Relaxed crystal structures

Li2Fe3TeO8 (C2/m), relaxed in r2SCAN+U:
{"group": "C2/m", "cell": {"a": 10.42, "b": 5.957, "c": 6.22, "beta": 125.75}, "sites": [["Li", "4i", 0.3651, 0, 0.5827], ["Fe", "2a", 0, 0, 0], ["Fe", "4e", 0.25, 0.25, 0], ["Te", "2c", 0, 0, 0.5], ["O", "4i", 0.2325, 0, 0.7452], ["O", "4i", 0.2354, 0, 0.1908], ["O", "8j", 0.0045, 0.2254, 0.7278]]}

Li2FeTeO6 (P1), relaxed in r2SCAN+U:
{"group": "P1", "cell": {"a": 5.024, "b": 5.033, "c": 5.465, "alpha": 64.29, "beta": 65.55, "gamma": 61.6}, "sites": [["Li", "1a", 0, 0, 0], ["Li", "1a", 0.2396, 0.2652, 0.1989], ["Fe", "1a", 0.4653, 0.4608, 0.5857], ["Te", "1a", 0.7884, 0.7851, 0.63], ["O", "1a", 0.0441, 0.6754, 0.8565], ["O", "1a", 0.1791, 0.5641, 0.392], ["O", "1a", 0.4168, 0.0633, 0.8271], ["O", "1a", 0.5615, 0.8237, 0.3903], ["O", "1a", 0.6737, 0.4141, 0.8329], ["O", "1a", 0.8439, 0.1686, 0.3722]]}

Li2FeTeO6 (P1), relaxed in r2SCAN+U:
{"group": "P1", "cell": {"a": 4.962, "b": 5.007, "c": 5.523, "alpha": 91.33, "beta": 115.69, "gamma": 119.54}, "sites": [["Li", "1a", 0, 0, 0], ["Li", "1a", 0.4829, 0.7286, 0.2002], ["Fe", "1a", 0.4034, 0.1943, 0.6014], ["Te", "1a", 0.054, 0.5257, 0.5711], ["O", "1a", 0.22, 0.7984, 0.3597], ["O", "1a", 0.2424, 0.9364, 0.8104], ["O", "1a", 0.5005, 0.5699, 0.8167], ["O", "1a", 0.5694, 0.4127, 0.3627], ["O", "1a", 0.8731, 0.3057, 0.8054], ["O", "1a", 0.9617, 0.1464, 0.3617]]}

Li2Fe3Te2O12 (R-3), relaxed in r2SCAN+U:
{"group": "R-3", "cell": {"a": 4.995, "c": 26.494}, "sites": [["Li", "6c", 0, 0, 0.3108], ["Fe", "3a", 0, 0, 0], ["Fe", "6c", 0, 0, 0.1646], ["Te", "6c", 0, 0, 0.418], ["O", "18f", 0.0037, 0.3452, 0.1253], ["O", "18f", 0.0136, 0.3764, 0.2925]]}

Li2Fe3Te2O12 (P1), relaxed in r2SCAN+U:
{"group": "P1", "cell": {"a": 5.058, "b": 5.095, "c": 9.416, "alpha": 77.66, "beta": 83.84, "gamma": 60.88}, "sites": [["Li", "1a", 0, 0, 0], ["Li", "1a", 0.009, 0.623, 0.8449], ["Fe", "1a", 0.0065, 0.7892, 0.4407], ["Fe", "1a", 0.3398, 0.2449, 0.1894], ["Fe", "1a", 0.3436, 0.0317, 0.6676], ["Te", "1a", 0.6742, 0.37, 0.6688], ["Te", "1a", 0.6771, 0.5809, 0.1889], ["O", "1a", 0.0103, 0.2154, 0.2976], ["O", "1a", 0.3531, 0.7339, 0.5487], ["O", "1a", 0.3583, 0.5132, 0.3019], ["O", "1a", 0.375, 0.9549, 0.0814], ["O", "1a", 0.3764, 0.2958, 0.7787], ["O", "1a", 0.626, 0.3302, 0.0778], ["O", "1a", 0.6451, 0.6513, 0.7793], ["O", "1a", 0.6853, 0.0921, 0.5497], ["O", "1a", 0.6877, 0.8456, 0.3035], ["O", "1a", 0.9919, 0.5925, 0.0625], ["O", "1a", 0.9942, 0.034, 0.7874], ["O", "1a", 0.9972, 0.4158, 0.5515]]}
